Relaxed structures: In0.1875Ga0.8125As0.25Sb0.75/AlAs0.0625Sb0.9375 on GaSb(001)

Each layer is strained to the substrate's lattice, and an alloy is one quasirandom cell.

A superlattice of the two layers (Al24As8Ga19In5Sb40), relaxed in r2SCAN:
96
Lattice="8.6394 0 0 0 8.6394 0 0 0 36.5892" pbc="T T T"
Ga 0.066 4.312 0.626
Ga 4.262 4.281 0.631
In 0.121 0.013 0.786
Ga 4.198 0.051 0.836
Sb 6.485 4.22 2.077
Sb 2.168 4.324 2.235
Sb 6.412 0.109 2.276
As 2.23 0.028 2.378
Ga 2.199 6.555 3.725
Ga 2.115 2.124 3.77
Ga 6.562 2.223 3.813
In 6.444 6.424 3.759
As 0.023 2.245 5.177
Sb 4.327 2.171 5.282
Sb 0.099 6.404 5.3
Sb 4.227 6.488 5.417
In 0.008 0.137 6.778
Ga 0.04 4.186 6.754
Ga 4.312 0.058 6.876
Ga 4.295 4.276 6.852
Sb 6.488 4.268 8.328
Sb 6.414 0.046 8.446
Sb 2.159 4.247 8.358
Sb 2.225 0.057 8.464
Ga 2.181 6.436 9.831
Ga 6.455 6.452 9.844
Ga 2.186 2.193 10.008
Ga 6.447 2.183 10.007
As 0.018 2.232 11.28
Sb 0.006 6.393 11.305
As 4.289 2.164 11.394
Sb 4.306 6.457 11.424
In 0.102 0.102 12.829
Ga 0.008 4.193 12.766
Ga 4.313 4.171 12.844
Ga 4.212 0.13 12.864
Sb 6.405 0.133 14.336
Sb 6.511 4.167 14.326
Sb 2.134 4.269 14.338
As 2.232 0.056 14.393
Ga 2.179 6.569 15.726
Ga 2.099 2.079 15.874
In 6.471 6.482 15.866
Ga 6.571 2.13 16.011
As 0.06 2.105 17.367
Sb 4.287 2.137 17.403
Sb 0.143 6.516 17.398
Sb 4.184 6.509 17.436
Al 0.063 4.195 18.748
Al 0.126 0.107 18.887
Al 4.267 4.311 18.897
Al 4.186 0.018 18.997
Sb 6.503 0.014 20.348
Sb 6.521 4.307 20.31
As 2.127 0.037 20.412
Sb 2.12 4.288 20.425
Al 2.127 6.591 21.817
Al 2.151 2.053 21.882
Al 6.485 2.166 21.897
Al 6.513 6.476 21.868
Sb 0.002 2.147 23.444
Sb 4.315 2.147 23.429
Sb 0.013 6.496 23.433
Sb 4.308 6.492 23.372
Al 8.63 0 24.995
Al 0.01 4.323 24.976
Al 4.308 4.333 24.952
Al 4.325 8.625 24.97
Sb 2.164 4.323 26.526
Sb 6.474 4.324 26.532
Sb 2.162 8.638 26.523
Sb 6.474 8.636 26.532
Al 6.479 2.145 28.092
Al 2.158 2.161 28.073
Al 2.155 6.48 28.074
Al 6.48 6.496 28.093
Sb 0.01 2.147 29.649
Sb 4.307 2.135 29.632
Sb 0.008 6.494 29.642
Sb 4.308 6.507 29.626
Al 4.328 4.325 31.124
Al 8.626 4.327 31.177
Al 0.098 8.633 31.232
Al 4.22 8.637 31.227
Sb 2.185 4.335 32.665
Sb 6.448 4.328 32.727
As 2.162 8.627 32.659
Sb 6.475 8.638 32.689
Al 2.171 2.056 34.066
Al 2.187 6.586 34.126
Al 6.454 2.141 34.254
Al 6.442 6.507 34.271
Sb 4.24 2.1 35.734
Sb 0.062 2.196 35.654
Sb 0.042 6.447 35.682
Sb 4.265 6.544 35.819
